Relaxed structures from a DFT study of an adlayer of atomic Ni on Ni/Si-terminated NiSi(111)

They can include metastable forms and reference structures, such as a clean host or a free molecule. Learned potentials proposed many of the starting structures, and made any amorphous part.

A slab (Ni51Si48), relaxed in rev-vdW-DF2 with the first 51 atoms held:
99
Lattice="12.2077 0 0 -3.6401 9.4845 0 0 0 25" pbc="T T F"
Si 10.925 0.632 6
Si 5.643 3.794 6
Si 0.36 6.955 6
Ni 10.224 2.833 6.214
Ni 4.942 5.995 6.214
Ni -0.341 9.156 6.214
Si 5.426 0.475 6.349
Si 0.144 3.637 6.349
Si 7.069 6.798 6.349
Si 1.746 1.488 6.425
Si 8.671 4.65 6.425
Si 3.389 7.811 6.425
Ni 3.874 2.291 6.56
Ni -1.409 5.453 6.56
Ni 5.516 8.614 6.56
Si 8.455 1.331 6.774
Si 3.172 4.492 6.774
Si -2.11 7.654 6.774
Ni 6.365 2.25 7.511
Ni 1.083 5.412 7.511
Ni 8.008 8.573 7.511
Ni -0.119 1.743 7.78
Ni 6.806 4.905 7.78
Ni 1.523 8.066 7.78
Si 9.998 2.662 8.517
Si 4.716 5.824 8.517
Si -0.567 8.985 8.517
Ni 2.372 1.702 8.731
Ni 9.297 4.863 8.731
Ni 4.015 8.025 8.731
Si 6.102 0.357 8.942
Si 4.499 2.505 8.866
Si 0.82 3.518 8.942
Si -0.783 5.667 8.866
Si 7.745 6.68 8.942
Si 6.142 8.828 8.866
Ni 8.229 1.16 9.077
Ni 2.947 4.321 9.077
Ni -2.336 7.483 9.077
Si 0.603 0.2 9.291
Si 7.528 3.361 9.291
Si 2.246 6.522 9.291
Ni 10.721 1.119 10.028
Ni 5.438 4.28 10.028
Ni 0.156 7.441 10.028
Ni 4.236 0.612 10.296
Ni -1.046 3.773 10.296
Ni 5.879 6.934 10.296
Si 2.147 1.531 11.033
Si 9.072 4.692 11.033
Si 3.789 7.854 11.033
Ni 6.728 0.576 11.236
Ni 1.445 3.737 11.237
Ni 8.37 6.899 11.236
Si 8.864 1.371 11.439
Si 5.21 2.387 11.421
Si 3.581 4.532 11.438
Si -0.073 5.548 11.421
Si -1.702 7.694 11.438
Si 6.852 8.71 11.421
Ni 0.408 0.045 11.623
Ni 7.334 3.206 11.623
Ni 2.051 6.367 11.622
Si -0.359 2.234 11.796
Si 6.567 5.395 11.795
Si 1.285 8.557 11.795
Ni 9.761 3.14 12.588
Ni 4.479 6.3 12.585
Ni -0.804 9.462 12.587
Ni 3.356 2.566 12.726
Ni -1.926 5.727 12.726
Ni 4.999 8.888 12.726
Si 6.442 0.297 13.512
Si 1.16 3.459 13.513
Si 8.084 6.62 13.512
Ni 5.794 2.508 13.671
Ni 0.513 5.67 13.671
Ni 7.437 8.83 13.671
Si 9.593 1.035 14.033
Ni -0.521 1.928 14.006
Si 4.308 4.199 14.032
Ni 6.403 5.09 14.008
Si -0.972 7.36 14.03
Ni 1.122 8.252 14.007
Si 0.939 0.177 14.082
Si 7.863 3.339 14.083
Si 2.583 6.499 14.083
Si 4.169 1.056 14.405
Si -1.112 4.218 14.405
Si 5.811 7.378 14.405
Ni 2.108 1.962 14.832
Ni 9.033 5.123 14.83
Ni 3.75 8.284 14.831
Ni 7.661 1.304 15.089
Ni 2.378 4.466 15.092
Ni -2.902 7.626 15.089
Ni 9.641 2.81 15.356
Ni 4.358 5.97 15.361
Ni -0.924 9.132 15.358

A slab (Ni51Si48), relaxed in rev-vdW-DF2 with the first 51 atoms held:
99
Lattice="12.2077 0 0 -3.6401 9.4845 0 0 0 25" pbc="T T F"
Si 10.925 0.632 6
Si 5.643 3.794 6
Si 0.36 6.955 6
Ni 10.224 2.833 6.214
Ni 4.942 5.995 6.214
Ni -0.341 9.156 6.214
Si 5.426 0.475 6.349
Si 0.144 3.637 6.349
Si 7.069 6.798 6.349
Si 1.746 1.488 6.425
Si 8.671 4.65 6.425
Si 3.389 7.811 6.425
Ni 3.874 2.291 6.56
Ni -1.409 5.453 6.56
Ni 5.516 8.614 6.56
Si 8.455 1.331 6.774
Si 3.172 4.492 6.774
Si -2.11 7.654 6.774
Ni 6.365 2.25 7.511
Ni 1.083 5.412 7.511
Ni 8.008 8.573 7.511
Ni -0.119 1.743 7.78
Ni 6.806 4.905 7.78
Ni 1.523 8.066 7.78
Si 9.998 2.662 8.517
Si 4.716 5.824 8.517
Si -0.567 8.985 8.517
Ni 2.372 1.702 8.731
Ni 9.297 4.863 8.731
Ni 4.015 8.025 8.731
Si 6.102 0.357 8.942
Si 4.499 2.505 8.866
Si 0.82 3.518 8.942
Si -0.783 5.667 8.866
Si 7.745 6.68 8.942
Si 6.142 8.828 8.866
Ni 8.229 1.16 9.077
Ni 2.947 4.321 9.077
Ni -2.336 7.483 9.077
Si 0.603 0.2 9.291
Si 7.528 3.361 9.291
Si 2.246 6.522 9.291
Ni 10.721 1.119 10.028
Ni 5.438 4.28 10.028
Ni 0.156 7.441 10.028
Ni 4.236 0.612 10.296
Ni -1.046 3.773 10.296
Ni 5.879 6.934 10.296
Si 2.147 1.531 11.033
Si 9.072 4.692 11.033
Si 3.789 7.854 11.033
Ni 6.728 0.576 11.235
Ni 1.446 3.738 11.235
Ni 8.371 6.899 11.236
Si 8.864 1.371 11.439
Si 5.21 2.388 11.42
Si 3.582 4.534 11.44
Si -0.072 5.548 11.421
Si -1.701 7.695 11.439
Si 6.853 8.711 11.42
Ni 0.409 0.043 11.623
Ni 7.334 3.204 11.623
Ni 2.052 6.365 11.622
Si -0.355 2.235 11.795
Si 6.568 5.396 11.795
Si 1.287 8.556 11.796
Ni 9.763 3.139 12.586
Ni 4.481 6.302 12.587
Ni -0.802 9.462 12.586
Ni 3.358 2.566 12.726
Ni -1.925 5.728 12.726
Ni 5 8.889 12.725
Si 6.444 0.298 13.514
Si 1.162 3.46 13.513
Si 8.086 6.62 13.515
Ni 5.799 2.511 13.67
Ni 0.515 5.673 13.671
Ni 7.441 8.833 13.669
Si 9.592 1.034 14.037
Ni -0.521 1.931 14.007
Si 4.309 4.194 14.042
Ni 6.403 5.091 14.008
Si -0.974 7.358 14.039
Ni 1.12 8.255 14.008
Si 0.943 0.18 14.081
Si 7.868 3.342 14.083
Si 2.583 6.504 14.086
Si 4.171 1.057 14.402
Si -1.112 4.218 14.401
Si 5.813 7.379 14.4
Ni 2.111 1.965 14.831
Ni 9.038 5.127 14.832
Ni 3.755 8.29 14.832
Ni 7.661 1.309 15.091
Ni 2.377 4.47 15.091
Ni -2.905 7.633 15.091
Ni 9.644 2.811 15.359
Ni 4.36 5.974 15.358
Ni -0.922 9.136 15.361

A slab (Ni54Si48), relaxed in rev-vdW-DF2 with the first 51 atoms held:
102
Lattice="12.2077 0 0 -3.6401 9.4845 0 0 0 25" pbc="T T F"
Si 10.925 0.632 6
Si 5.643 3.794 6
Si 0.36 6.955 6
Ni 10.224 2.833 6.214
Ni 4.942 5.995 6.214
Ni -0.341 9.156 6.214
Si 5.426 0.475 6.349
Si 0.144 3.637 6.349
Si 7.069 6.798 6.349
Si 1.746 1.488 6.425
Si 8.671 4.65 6.425
Si 3.389 7.811 6.425
Ni 3.874 2.291 6.56
Ni -1.409 5.453 6.56
Ni 5.516 8.614 6.56
Si 8.455 1.331 6.774
Si 3.172 4.492 6.774
Si -2.11 7.654 6.774
Ni 6.365 2.25 7.511
Ni 1.083 5.412 7.511
Ni 8.008 8.573 7.511
Ni -0.119 1.743 7.78
Ni 6.806 4.905 7.78
Ni 1.523 8.066 7.78
Si 9.998 2.662 8.517
Si 4.716 5.824 8.517
Si -0.567 8.985 8.517
Ni 2.372 1.702 8.731
Ni 9.297 4.863 8.731
Ni 4.015 8.025 8.731
Si 6.102 0.357 8.942
Si 4.499 2.505 8.866
Si 0.82 3.518 8.942
Si -0.783 5.667 8.866
Si 7.745 6.68 8.942
Si 6.142 8.828 8.866
Ni 8.229 1.16 9.077
Ni 2.947 4.321 9.077
Ni -2.336 7.483 9.077
Si 0.603 0.2 9.291
Si 7.528 3.361 9.291
Si 2.246 6.522 9.291
Ni 10.721 1.119 10.028
Ni 5.438 4.28 10.028
Ni 0.156 7.441 10.028
Ni 4.236 0.612 10.296
Ni -1.046 3.773 10.296
Ni 5.879 6.934 10.296
Si 2.147 1.531 11.033
Si 9.072 4.692 11.033
Si 3.789 7.854 11.033
Ni 6.724 0.57 11.233
Ni 1.442 3.732 11.233
Ni 8.367 6.893 11.233
Si 8.858 1.384 11.406
Si 5.211 2.388 11.431
Si 3.575 4.545 11.406
Si -0.072 5.549 11.431
Si -1.707 7.707 11.406
Si 6.853 8.711 11.431
Ni 0.407 0.042 11.62
Ni 7.332 3.204 11.62
Ni 2.049 6.365 11.62
Si -0.354 2.228 11.801
Si 6.571 5.389 11.801
Si 1.289 8.551 11.801
Ni 2.844 0.001 12.602
Ni 9.769 3.162 12.602
Ni 4.487 6.324 12.602
Ni 3.353 2.558 12.725
Ni -1.929 5.719 12.725
Ni 4.996 8.881 12.725
Si 6.452 0.318 13.51
Si 1.17 3.479 13.51
Si 8.095 6.641 13.51
Ni 5.816 2.54 13.684
Ni 0.533 5.702 13.684
Ni 7.458 8.863 13.684
Si 9.583 1.164 13.847
Si 4.301 4.326 13.847
Si -0.982 7.487 13.847
Ni -0.5 1.979 14.043
Ni 6.425 5.141 14.043
Ni 1.143 8.302 14.043
Si 0.949 0.213 14.122
Si 7.874 3.374 14.122
Si 2.591 6.536 14.122
Si 4.183 1.069 14.517
Si -1.1 4.23 14.517
Si 5.825 7.392 14.517
Ni 2.095 1.997 14.895
Ni 9.021 5.158 14.895
Ni 3.738 8.32 14.895
Ni 7.63 1.331 15.102
Ni 2.347 4.492 15.101
Ni -2.935 7.654 15.102
Ni 9.645 2.741 15.402
Ni 4.362 5.903 15.402
Ni -0.92 9.064 15.402
Ni 4.218 3.045 15.625
Ni -1.064 6.206 15.625
Ni 5.861 9.368 15.625

A slab (Ni54Si48), relaxed in rev-vdW-DF2 with the first 51 atoms held:
102
Lattice="12.2077 0 0 -3.6401 9.4845 0 0 0 25" pbc="T T F"
Si 10.925 0.632 6
Si 5.643 3.794 6
Si 0.36 6.955 6
Ni 10.224 2.833 6.214
Ni 4.942 5.995 6.214
Ni -0.341 9.156 6.214
Si 5.426 0.475 6.349
Si 0.144 3.637 6.349
Si 7.069 6.798 6.349
Si 1.746 1.488 6.425
Si 8.671 4.65 6.425
Si 3.389 7.811 6.425
Ni 3.874 2.291 6.56
Ni -1.409 5.453 6.56
Ni 5.516 8.614 6.56
Si 8.455 1.331 6.774
Si 3.172 4.492 6.774
Si -2.11 7.654 6.774
Ni 6.365 2.25 7.511
Ni 1.083 5.412 7.511
Ni 8.008 8.573 7.511
Ni -0.119 1.743 7.78
Ni 6.806 4.905 7.78
Ni 1.523 8.066 7.78
Si 9.998 2.662 8.517
Si 4.716 5.824 8.517
Si -0.567 8.985 8.517
Ni 2.372 1.702 8.731
Ni 9.297 4.863 8.731
Ni 4.015 8.025 8.731
Si 6.102 0.357 8.942
Si 4.499 2.505 8.866
Si 0.82 3.518 8.942
Si -0.783 5.667 8.866
Si 7.745 6.68 8.942
Si 6.142 8.828 8.866
Ni 8.229 1.16 9.077
Ni 2.947 4.321 9.077
Ni -2.336 7.483 9.077
Si 0.603 0.2 9.291
Si 7.528 3.361 9.291
Si 2.246 6.522 9.291
Ni 10.721 1.119 10.028
Ni 5.438 4.28 10.028
Ni 0.156 7.441 10.028
Ni 4.236 0.612 10.296
Ni -1.046 3.773 10.296
Ni 5.879 6.934 10.296
Si 2.147 1.531 11.033
Si 9.072 4.692 11.033
Si 3.789 7.854 11.033
Ni 6.721 0.573 11.24
Ni 1.436 3.732 11.23
Ni 8.372 6.902 11.263
Si 8.858 1.391 11.407
Si 5.214 2.39 11.42
Si 3.563 4.527 11.391
Si -0.069 5.55 11.435
Si -1.689 7.697 11.449
Si 6.854 8.716 11.427
Ni 0.414 0.035 11.626
Ni 7.335 3.207 11.623
Ni 2.05 6.37 11.626
Si -0.351 2.227 11.796
Si 6.581 5.395 11.806
Si 1.28 8.55 11.796
Ni 9.768 3.151 12.597
Ni 4.476 6.295 12.559
Ni -0.787 9.472 12.603
Ni 3.357 2.553 12.713
Ni 4.963 8.91 12.696
Ni -1.919 5.718 12.754
Si 6.449 0.3 13.521
Si 1.161 3.479 13.51
Si 8.155 6.617 13.541
Ni 5.83 2.514 13.671
Ni 0.52 5.675 13.702
Ni 7.467 8.842 13.67
Si 4.301 4.309 13.841
Si 9.609 1.126 13.898
Ni -0.49 1.958 14.025
Ni 6.421 5.079 14.04
Si -0.949 7.383 14.022
Ni 1.139 8.272 14.022
Si 0.962 0.199 14.088
Si 7.887 3.333 14.12
Si 2.592 6.514 14.15
Si 5.609 7.404 14.301
Si 4.188 1.068 14.464
Si -1.125 4.225 14.458
Ni 2.093 2.012 14.883
Ni 9.006 5.11 14.925
Ni 3.654 8.321 14.973
Ni 7.679 1.287 15.109
Ni 2.38 4.473 15.088
Ni -2.86 7.665 15.154
Ni 9.661 2.748 15.417
Ni 4.406 5.872 15.439
Ni -0.917 9.143 15.367
Ni 4.235 3.015 15.62
Ni 5.873 9.194 15.638
Ni 7.179 6.836 15.656

A slab (Ni54Si48), relaxed in rev-vdW-DF2 with the first 51 atoms held:
102
Lattice="12.2077 0 0 -3.6401 9.4845 0 0 0 25" pbc="T T F"
Si 10.925 0.632 6
Si 5.643 3.794 6
Si 0.36 6.955 6
Ni 10.224 2.833 6.214
Ni 4.942 5.995 6.214
Ni -0.341 9.156 6.214
Si 5.426 0.475 6.349
Si 0.144 3.637 6.349
Si 7.069 6.798 6.349
Si 1.746 1.488 6.425
Si 8.671 4.65 6.425
Si 3.389 7.811 6.425
Ni 3.874 2.291 6.56
Ni -1.409 5.453 6.56
Ni 5.516 8.614 6.56
Si 8.455 1.331 6.774
Si 3.172 4.492 6.774
Si -2.11 7.654 6.774
Ni 6.365 2.25 7.511
Ni 1.083 5.412 7.511
Ni 8.008 8.573 7.511
Ni -0.119 1.743 7.78
Ni 6.806 4.905 7.78
Ni 1.523 8.066 7.78
Si 9.998 2.662 8.517
Si 4.716 5.824 8.517
Si -0.567 8.985 8.517
Ni 2.372 1.702 8.731
Ni 9.297 4.863 8.731
Ni 4.015 8.025 8.731
Si 6.102 0.357 8.942
Si 4.499 2.505 8.866
Si 0.82 3.518 8.942
Si -0.783 5.667 8.866
Si 7.745 6.68 8.942
Si 6.142 8.828 8.866
Ni 8.229 1.16 9.077
Ni 2.947 4.321 9.077
Ni -2.336 7.483 9.077
Si 0.603 0.2 9.291
Si 7.528 3.361 9.291
Si 2.246 6.522 9.291
Ni 10.721 1.119 10.028
Ni 5.438 4.28 10.028
Ni 0.156 7.441 10.028
Ni 4.236 0.612 10.296
Ni -1.046 3.773 10.296
Ni 5.879 6.934 10.296
Si 2.147 1.531 11.033
Si 9.072 4.692 11.033
Si 3.789 7.854 11.033
Ni 6.708 0.56 11.203
Ni 1.394 3.736 11.303
Ni 8.304 6.896 11.278
Si 8.851 1.387 11.398
Si 5.191 2.387 11.41
Si 3.56 4.55 11.421
Si -0.125 5.562 11.442
Si -1.715 7.735 11.408
Si 6.763 8.712 11.417
Ni 0.342 0.024 11.518
Ni 7.314 3.156 11.497
Ni 2.025 6.37 11.595
Si -0.423 2.2 11.922
Si 1.321 8.568 11.882
Si 6.442 5.338 11.953
Ni 9.801 3.133 12.518
Ni -0.685 9.462 12.481
Ni 4.384 6.342 12.615
Ni 3.372 2.628 12.701
Ni -2.005 5.826 12.689
Ni 4.896 9.014 12.768
Ni 1.23 1.477 13.352
Ni 8.088 4.512 13.405
Si 6.471 0.564 13.513
Ni 7.262 9.185 13.543
Ni 5.937 2.793 13.593
Si 7.867 6.787 13.596
Ni -2.626 8.22 13.564
Si 1.126 3.731 13.717
Ni 0.478 5.921 13.653
Si 9.142 1.381 14.011
Si 3.992 4.416 14.037
Si 2.525 6.833 13.993
Ni 1.061 8.565 14.184
Ni -0.837 2.237 14.284
Ni 6.104 5.482 14.324
Si -1.218 4.483 14.404
Si 4.369 1.391 14.659
Si -0.943 7.343 14.745
Si 5.747 7.797 14.877
Ni 3.657 8.569 14.92
Ni 2.525 0.128 14.994
Ni 2.625 2.778 15.07
Ni 9.405 5.923 15.094
Si 0.282 0.45 15.235
Ni 9.32 3.215 15.247
Si 7.201 3.752 15.405
Ni 4.103 6.171 15.424
Ni 7.935 7.863 15.576
Ni 4.995 3.439 15.74
Ni 10.177 0.46 15.754

A slab (Ni54Si48), relaxed in rev-vdW-DF2 with the first 51 atoms held:
102
Lattice="12.2077 0 0 -3.6401 9.4845 0 0 0 25" pbc="T T F"
Si 10.925 0.632 6
Si 5.643 3.794 6
Si 0.36 6.955 6
Ni 10.224 2.833 6.214
Ni 4.942 5.995 6.214
Ni -0.341 9.156 6.214
Si 5.426 0.475 6.349
Si 0.144 3.637 6.349
Si 7.069 6.798 6.349
Si 1.746 1.488 6.425
Si 8.671 4.65 6.425
Si 3.389 7.811 6.425
Ni 3.874 2.291 6.56
Ni -1.409 5.453 6.56
Ni 5.516 8.614 6.56
Si 8.455 1.331 6.774
Si 3.172 4.492 6.774
Si -2.11 7.654 6.774
Ni 6.365 2.25 7.511
Ni 1.083 5.412 7.511
Ni 8.008 8.573 7.511
Ni -0.119 1.743 7.78
Ni 6.806 4.905 7.78
Ni 1.523 8.066 7.78
Si 9.998 2.662 8.517
Si 4.716 5.824 8.517
Si -0.567 8.985 8.517
Ni 2.372 1.702 8.731
Ni 9.297 4.863 8.731
Ni 4.015 8.025 8.731
Si 6.102 0.357 8.942
Si 4.499 2.505 8.866
Si 0.82 3.518 8.942
Si -0.783 5.667 8.866
Si 7.745 6.68 8.942
Si 6.142 8.828 8.866
Ni 8.229 1.16 9.077
Ni 2.947 4.321 9.077
Ni -2.336 7.483 9.077
Si 0.603 0.2 9.291
Si 7.528 3.361 9.291
Si 2.246 6.522 9.291
Ni 10.721 1.119 10.028
Ni 5.438 4.28 10.028
Ni 0.156 7.441 10.028
Ni 4.236 0.612 10.296
Ni -1.046 3.773 10.296
Ni 5.879 6.934 10.296
Si 2.147 1.531 11.033
Si 9.072 4.692 11.033
Si 3.789 7.854 11.033
Ni 6.706 0.573 11.261
Ni 1.404 3.726 11.325
Si -0.068 5.551 11.348
Ni 8.281 6.855 11.278
Si 8.855 1.41 11.416
Si 5.157 2.389 11.401
Si 3.564 4.497 11.44
Si -1.758 7.628 11.392
Ni -3.307 9.415 11.477
Ni 7.288 3.156 11.567
Ni 2.065 6.356 11.558
Si 6.78 8.679 11.603
Si 1.345 8.544 11.823
Si -0.427 2.159 11.895
Si 6.433 5.362 11.884
Ni -0.706 9.354 12.439
Ni 9.826 3.143 12.546
Ni 4.411 6.321 12.484
Ni 3.288 2.611 12.733
Ni -1.836 5.729 12.691
Ni 4.855 9.085 12.834
Ni 8.169 4.868 13.224
Ni 1.202 1.311 13.256
Ni 0.64 5.67 13.517
Ni -2.786 8.029 13.485
Si 6.435 0.425 13.631
Ni 5.569 2.522 13.648
Si 1.295 3.552 13.775
Si 2.63 6.522 14.004
Ni 7.118 9.006 13.991
Si 9.301 1.355 14.082
Ni 5.898 5.059 14.132
Ni 1.092 8.26 14.056
Si 4.054 0.976 14.331
Ni -0.79 2.102 14.281
Si 5.358 7.399 14.285
Si -0.998 4.341 14.378
Si 7.737 6.738 14.363
Si -0.843 7.123 14.403
Si 7.284 3.252 14.715
Si 3.966 3.815 14.768
Ni 3.502 8.327 15.025
Ni 9.384 3.326 15.137
Ni 9.731 5.824 15.133
Ni -1.197 9.169 15.093
Si 0.377 0.441 15.214
Ni 2.374 2.224 15.193
Ni 4.122 5.915 15.528
Ni 7.67 5.072 15.963
Ni 8.775 7.861 15.99
Ni 6.401 7.095 16.168

A slab (Ni57Si48), relaxed in rev-vdW-DF2 with the first 51 atoms held:
105
Lattice="12.2077 0 0 -3.6401 9.4845 0 0 0 25" pbc="T T F"
Si 10.925 0.632 6
Si 5.643 3.794 6
Si 0.36 6.955 6
Ni 10.224 2.833 6.214
Ni 4.942 5.995 6.214
Ni -0.341 9.156 6.214
Si 5.426 0.475 6.349
Si 0.144 3.637 6.349
Si 7.069 6.798 6.349
Si 1.746 1.488 6.425
Si 8.671 4.65 6.425
Si 3.389 7.811 6.425
Ni 3.874 2.291 6.56
Ni -1.409 5.453 6.56
Ni 5.516 8.614 6.56
Si 8.455 1.331 6.774
Si 3.172 4.492 6.774
Si -2.11 7.654 6.774
Ni 6.365 2.25 7.511
Ni 1.083 5.412 7.511
Ni 8.008 8.573 7.511
Ni -0.119 1.743 7.78
Ni 6.806 4.905 7.78
Ni 1.523 8.066 7.78
Si 9.998 2.662 8.517
Si 4.716 5.824 8.517
Si -0.567 8.985 8.517
Ni 2.372 1.702 8.731
Ni 9.297 4.863 8.731
Ni 4.015 8.025 8.731
Si 6.102 0.357 8.942
Si 4.499 2.505 8.866
Si 0.82 3.518 8.942
Si -0.783 5.667 8.866
Si 7.745 6.68 8.942
Si 6.142 8.828 8.866
Ni 8.229 1.16 9.077
Ni 2.947 4.321 9.077
Ni -2.336 7.483 9.077
Si 0.603 0.2 9.291
Si 7.528 3.361 9.291
Si 2.246 6.522 9.291
Ni 10.721 1.119 10.028
Ni 5.438 4.28 10.028
Ni 0.156 7.441 10.028
Ni 4.236 0.612 10.296
Ni -1.046 3.773 10.296
Ni 5.879 6.934 10.296
Si 2.147 1.531 11.033
Si 9.072 4.692 11.033
Si 3.789 7.854 11.033
Ni 6.707 0.567 11.296
Ni 1.406 3.705 11.258
Si 8.861 1.387 11.438
Si 5.157 2.377 11.391
Si 3.564 4.571 11.402
Ni 8.278 6.885 11.389
Si -1.692 7.706 11.426
Si 6.801 8.733 11.378
Ni 0.403 0.012 11.548
Ni 7.301 3.128 11.484
Si -0.116 5.546 11.469
Ni 1.98 6.279 11.622
Si -0.495 2.166 11.877
Si 1.06 8.541 11.904
Si 6.472 5.322 11.95
Ni 9.787 3.151 12.445
Ni 2.881 0.115 12.586
Ni 4.472 6.305 12.597
Ni 3.337 2.693 12.717
Ni -1.987 5.72 12.673
Ni 5.051 9.071 12.777
Ni 2.842 8.124 13.06
Ni 1.075 1.778 13.389
Ni 8.082 4.505 13.381
Ni 5.823 2.835 13.543
Ni 7.504 8.688 13.503
Si 1.405 4.1 13.563
Ni -2.337 8.047 13.563
Si 6.6 0.739 13.759
Ni 0.253 6.026 13.92
Ni 10.79 1.679 14.129
Si -1.047 4.004 14.145
Si 3.903 4.553 14.12
Si 8.174 6.607 14.103
Ni 6.059 5.313 14.321
Si 5.628 7.554 14.367
Ni 0.908 8.676 14.386
Si 4.266 1.487 14.616
Si 2.249 6.794 14.764
Ni 2.388 0.341 15.058
Si 0.184 0.488 15.135
Ni 2.57 2.911 15.096
Ni -2.053 5.769 15.114
Si 8.752 1.209 15.184
Ni 3.923 8.743 15.213
Si 7.133 3.38 15.334
Ni 9.331 3.351 15.268
Si -0.905 7.641 15.344
Ni 4.179 6.207 15.631
Ni 6.652 9.185 15.718
Ni 4.933 3.453 15.777
Ni 8.931 7.834 15.872
Ni 8.004 5.341 15.964
Ni 6.387 6.931 16.352

A slab (Ni57Si48), relaxed in rev-vdW-DF2 with the first 51 atoms held:
105
Lattice="12.2077 0 0 -3.6401 9.4845 0 0 0 25" pbc="T T F"
Si 10.925 0.632 6
Si 5.643 3.794 6
Si 0.36 6.955 6
Ni 10.224 2.833 6.214
Ni 4.942 5.995 6.214
Ni -0.341 9.156 6.214
Si 5.426 0.475 6.349
Si 0.144 3.637 6.349
Si 7.069 6.798 6.349
Si 1.746 1.488 6.425
Si 8.671 4.65 6.425
Si 3.389 7.811 6.425
Ni 3.874 2.291 6.56
Ni -1.409 5.453 6.56
Ni 5.516 8.614 6.56
Si 8.455 1.331 6.774
Si 3.172 4.492 6.774
Si -2.11 7.654 6.774
Ni 6.365 2.25 7.511
Ni 1.083 5.412 7.511
Ni 8.008 8.573 7.511
Ni -0.119 1.743 7.78
Ni 6.806 4.905 7.78
Ni 1.523 8.066 7.78
Si 9.998 2.662 8.517
Si 4.716 5.824 8.517
Si -0.567 8.985 8.517
Ni 2.372 1.702 8.731
Ni 9.297 4.863 8.731
Ni 4.015 8.025 8.731
Si 6.102 0.357 8.942
Si 4.499 2.505 8.866
Si 0.82 3.518 8.942
Si -0.783 5.667 8.866
Si 7.745 6.68 8.942
Si 6.142 8.828 8.866
Ni 8.229 1.16 9.077
Ni 2.947 4.321 9.077
Ni -2.336 7.483 9.077
Si 0.603 0.2 9.291
Si 7.528 3.361 9.291
Si 2.246 6.522 9.291
Ni 10.721 1.119 10.028
Ni 5.438 4.28 10.028
Ni 0.156 7.441 10.028
Ni 4.236 0.612 10.296
Ni -1.046 3.773 10.296
Ni 5.879 6.934 10.296
Si 2.147 1.531 11.033
Si 9.072 4.692 11.033
Si 3.789 7.854 11.033
Ni 6.714 0.549 11.254
Ni 1.403 3.713 11.305
Si 5.184 2.382 11.383
Si 3.558 4.561 11.406
Ni 8.273 6.879 11.372
Si -1.687 7.667 11.414
Si 6.782 8.729 11.374
Si 8.859 1.325 11.467
Ni 7.329 3.119 11.478
Si -0.105 5.555 11.468
Ni -3.255 9.45 11.516
Ni 2.005 6.366 11.668
Si -0.436 2.149 11.84
Si 1.311 8.573 11.919
Si 6.539 5.299 11.962
Ni 9.836 3.099 12.334
Ni 2.962 0.01 12.49
Ni 4.4 6.333 12.629
Ni 3.372 2.627 12.713
Ni -2.009 5.7 12.694
Ni 4.976 8.982 12.774
Ni 1.149 1.597 13.287
Ni 8.165 4.258 13.504
Ni -2.39 8.092 13.521
Ni 7.454 8.502 13.476
Si 6.485 0.477 13.576
Ni 5.918 2.703 13.554
Si 1.352 3.897 13.699
Ni 0.315 5.917 13.806
Ni 10.593 1.429 13.959
Si 4.022 4.383 14.014
Si 8.267 6.439 14.044
Si -1.235 3.921 14.111
Si 2.442 6.78 14.089
Ni 6.13 5.232 14.26
Ni 1.041 8.589 14.264
Si 5.62 7.469 14.388
Si 4.344 1.41 14.655
Ni 2.427 0.281 14.992
Si 0.137 0.355 15.035
Ni 3.745 8.543 15.027
Si 8.639 0.98 15.106
Si -0.859 7.562 15.15
Ni 2.655 2.853 15.158
Ni -2.002 5.675 15.206
Ni 0.184 2.648 15.286
Si 7.183 3.246 15.4
Ni 4.117 6.082 15.442
Ni 9.387 3.084 15.457
Ni 6.631 9.053 15.718
Ni 4.992 3.399 15.775
Ni 8.892 7.713 15.815
Ni 8.032 5.238 15.966
Ni 6.344 6.763 16.347
